Relaxed structures: Fm-3m Ag(100) on Pnnm FeP2(101)

4 cells of Ag(100) on 1 of FeP2(101), with [01-1] along [10-1]; the film is strained by −2.6% and −2.7% in the plane and +3.6% along its normal. The learned potential PET-MAD placed the film on the substrate, for up to three pairs of terminations. DFT then relaxed up to 6 Å on each side of the interface, with the rest of the substrate held and the rest of the film rigid, and the same atoms of each slab alone.

The interface (Ag24Fe20P40), relaxed in r2SCAN+rVV10:
84
Lattice="5.6158 0 0 0 5.6211 0 0 0 48" pbc="T T F"
P 5.399 3.595 6.779
P 2.589 4.847 6.777
Fe 3.391 2.865 7.123
Fe 0.584 5.574 7.12
P 4.145 0.76 7.261
P 1.336 2.056 7.261
P 4.111 3.536 9.018
P 1.305 4.899 9.016
Fe 4.841 0.008 9.426
Fe 2.03 2.805 9.425
P 2.793 0.748 9.805
P 5.598 2.064 9.806
P 2.808 3.545 11.364
P 0 4.886 11.364
Fe 3.544 0 11.769
Fe 0.736 2.811 11.769
P 1.471 0.735 12.175
P 4.279 2.076 12.175
P 1.499 3.545 13.738
P 4.307 4.886 13.738
Fe 2.235 0 14.143
Fe 5.043 2.811 14.143
P 0.163 0.735 14.549
P 2.971 2.076 14.549
P 0.191 3.545 16.112
P 2.999 4.886 16.112
Fe 0.927 0 16.517
Fe 3.735 2.811 16.517
P 4.47 0.735 16.923
P 1.662 2.076 16.923
P 4.498 3.545 18.486
P 1.69 4.886 18.486
Fe 5.234 0 18.891
Fe 2.426 2.811 18.891
P 3.162 0.735 19.297
P 0.354 2.076 19.297
P 3.19 3.545 20.86
P 0.382 4.886 20.86
Fe 3.925 0 21.265
Fe 1.117 2.811 21.265
P 1.853 0.735 21.671
P 4.661 2.076 21.671
P 1.881 3.545 23.234
P 4.689 4.886 23.234
Fe 2.617 0 23.639
Fe 5.425 2.811 23.639
P 0.554 0.732 24.046
P 3.362 2.078 24.046
P 0.572 3.549 25.604
P 3.38 4.881 25.604
Fe 4.127 2.82 26.016
Fe 1.319 5.61 26.016
P 4.865 0.736 26.388
P 2.058 2.073 26.388
P 4.802 3.574 28.091
P 1.994 4.854 28.091
Fe 5.56 0.048 28.352
Fe 2.752 2.759 28.353
P 3.522 0.75 28.637
P 0.715 2.057 28.637
Ag 1.527 4.211 30.625
Ag 4.335 4.205 30.625
Ag 1.836 1.401 30.8
Ag 4.645 1.393 30.801
Ag 0.336 2.813 32.849
Ag 3.151 2.828 32.832
Ag 0.344 5.585 32.833
Ag 3.144 5.601 32.849
Ag 1.75 1.397 34.934
Ag 4.558 1.394 34.934
Ag 1.748 4.202 34.948
Ag 4.556 4.21 34.948
Ag 0.346 2.8 37.046
Ag 3.154 2.8 37.046
Ag 0.346 5.611 37.046
Ag 3.154 5.611 37.046
Ag 1.744 1.39 39.166
Ag 4.552 1.39 39.166
Ag 1.744 4.2 39.166
Ag 4.552 4.2 39.166
Ag 0.34 2.797 41.254
Ag 3.148 2.797 41.254
Ag 0.34 5.607 41.254
Ag 3.148 5.607 41.254

The strained slab of Fm-3m Ag(100) alone (Ag24), relaxed in r2SCAN+rVV10:
24
Lattice="5.6158 0 0 0 5.6211 0 0 0 24" pbc="T T F"
Ag 1.779 1.392 6.735
Ag 4.587 1.392 6.735
Ag 1.779 4.202 6.735
Ag 4.587 4.202 6.735
Ag 0.376 2.796 8.824
Ag 3.184 2.796 8.824
Ag 0.376 5.607 8.824
Ag 3.184 5.607 8.824
Ag 1.781 1.392 10.943
Ag 4.589 1.392 10.943
Ag 1.781 4.202 10.943
Ag 4.589 4.202 10.943
Ag 0.378 2.797 13.057
Ag 3.186 2.797 13.057
Ag 0.378 5.608 13.057
Ag 3.186 5.608 13.057
Ag 1.777 1.387 15.177
Ag 4.585 1.387 15.177
Ag 1.777 4.197 15.177
Ag 4.585 4.197 15.177
Ag 0.372 2.794 17.265
Ag 3.18 2.794 17.265
Ag 0.372 5.604 17.265
Ag 3.18 5.604 17.265
